Relaxed structures: Cmce Ga(001) on Fm-3m HfN(100)

3 cells of Ga(001) on 5 of HfN(100), with [100] along [001]; the film is strained by +1.1% and −0.5% in the plane and −0.1% along its normal. The learned potential PET-MAD placed the film on the substrate, for up to three pairs of terminations. DFT then relaxed up to 6 Å on each side of the interface, with the rest of the substrate held and the rest of the film rigid, and the same atoms of each slab alone.

The interface (Ga36Hf30N30), relaxed in r2SCAN+rVV10:
96
Lattice="3.192 3.192 0 -9.5759 6.3839 0 0 0 40.32" pbc="T T F"
N -3.185 3.192 7.443
N 0.007 3.192 7.443
N -9.569 6.384 7.443
N -6.377 6.384 7.443
N -3.185 6.384 7.443
Hf -1.591 1.596 7.644
Hf -4.783 4.788 7.644
Hf -1.591 4.788 7.644
Hf -7.975 7.98 7.644
Hf -4.783 7.98 7.644
N -1.592 1.595 9.782
Hf -3.19 3.191 9.803
Hf 0.002 3.191 9.803
N -4.784 4.787 9.782
N -1.592 4.787 9.782
Hf -9.574 6.383 9.803
Hf -6.382 6.383 9.803
Hf -3.19 6.383 9.803
N -7.976 7.979 9.782
N -4.784 7.979 9.782
N 0 0 12.055
Hf -1.596 1.596 12.055
Hf 1.596 1.596 12.055
N -3.192 3.192 12.055
N 0 3.192 12.055
Hf -4.788 4.788 12.055
Hf -1.596 4.788 12.055
N -6.384 6.384 12.055
N -3.192 6.384 12.055
Hf -4.788 7.98 12.055
N -1.593 1.598 14.25
Hf -3.189 3.193 14.346
Hf 0.002 3.195 14.335
N -4.785 4.786 14.264
N -1.593 4.789 14.258
Hf -9.572 6.384 14.332
Hf -6.38 6.381 14.336
Hf -3.189 6.384 14.338
N -7.972 7.979 14.255
N -4.787 7.981 14.262
Hf -1.582 1.586 16.519
Hf 1.598 1.6 16.531
Hf -4.787 4.796 16.543
Hf -1.592 4.788 16.539
Hf -4.777 7.979 16.541
N -3.187 3.193 16.697
N 0.005 3.192 16.661
N -9.565 6.378 16.663
N -6.382 6.389 16.671
N -3.186 6.384 16.671
N -1.577 1.596 18.707
N 1.583 1.616 18.741
N -1.594 4.796 18.733
N -4.761 7.961 18.739
N -4.778 4.787 18.756
Hf -3.172 3.176 18.881
Hf 0.011 3.186 18.885
Hf -9.544 6.39 18.913
Hf -6.39 6.427 18.924
Hf -3.187 6.389 18.912
Ga -4.95 4.96 21.127
Ga -1.586 1.377 21.188
Ga -0.853 3.814 21.614
Ga -7.092 6.504 21.628
Ga -6.341 8.913 21.637
Ga -2.459 5.698 21.74
Ga -3.774 4.124 23.615
Ga 0.702 3.369 23.653
Ga -7.898 5.371 23.747
Ga -1.841 2.613 24.026
Ga -7.284 7.929 24.046
Ga -3.159 6.713 24.146
Ga -0.597 4.122 25.823
Ga -4.861 5.197 25.773
Ga -9.114 6.253 25.83
Ga -1.213 1.517 26.547
Ga -2.277 5.773 26.547
Ga -6.533 6.837 26.547
Ga 0.381 3.117 28.031
Ga -3.874 4.181 28.031
Ga -4.938 8.437 28.031
Ga -2.199 2.52 28.756
Ga -3.263 6.776 28.756
Ga -7.519 7.84 28.756
Ga -0.525 4.037 30.348
Ga -4.781 5.101 30.348
Ga -9.037 6.165 30.348
Ga -1.148 1.457 30.958
Ga -2.212 5.713 30.958
Ga -6.468 6.777 30.958
Ga 0.166 3.316 32.863
Ga -4.09 4.38 32.863
Ga -5.154 8.636 32.863
Ga -2.33 2.617 32.993
Ga -3.394 6.873 32.993
Ga -7.65 7.937 32.993

The strained slab of Cmce Ga(001) alone (Ga36), relaxed in r2SCAN+rVV10:
36
Lattice="3.192 3.192 0 -9.5759 6.3839 0 0 0 25.6" pbc="T T F"
Ga -1.811 1.416 7.096
Ga -1.168 3.82 7.095
Ga -5.425 4.883 7.096
Ga -2.875 5.672 7.096
Ga -7.131 6.737 7.096
Ga -6.488 9.14 7.096
Ga 0.608 3.125 9.101
Ga -3.649 4.189 9.102
Ga -4.712 8.446 9.101
Ga -1.975 2.483 9.666
Ga -3.04 6.739 9.666
Ga -7.295 7.804 9.666
Ga -0.539 4.169 11.27
Ga -4.795 5.233 11.27
Ga -9.051 6.297 11.27
Ga -1.144 1.554 12.032
Ga -2.208 5.81 12.032
Ga -6.464 6.874 12.032
Ga 0.45 3.154 13.516
Ga -3.806 4.218 13.516
Ga -4.87 8.474 13.516
Ga -2.131 2.557 14.241
Ga -3.195 6.813 14.241
Ga -7.45 7.877 14.241
Ga -0.457 4.074 15.833
Ga -4.713 5.138 15.833
Ga -8.969 6.202 15.833
Ga -1.079 1.494 16.443
Ga -2.143 5.75 16.443
Ga -6.399 6.814 16.443
Ga 0.235 3.353 18.348
Ga -4.021 4.417 18.348
Ga -5.085 8.673 18.348
Ga -2.261 2.654 18.478
Ga -3.326 6.91 18.478
Ga -7.582 7.974 18.478
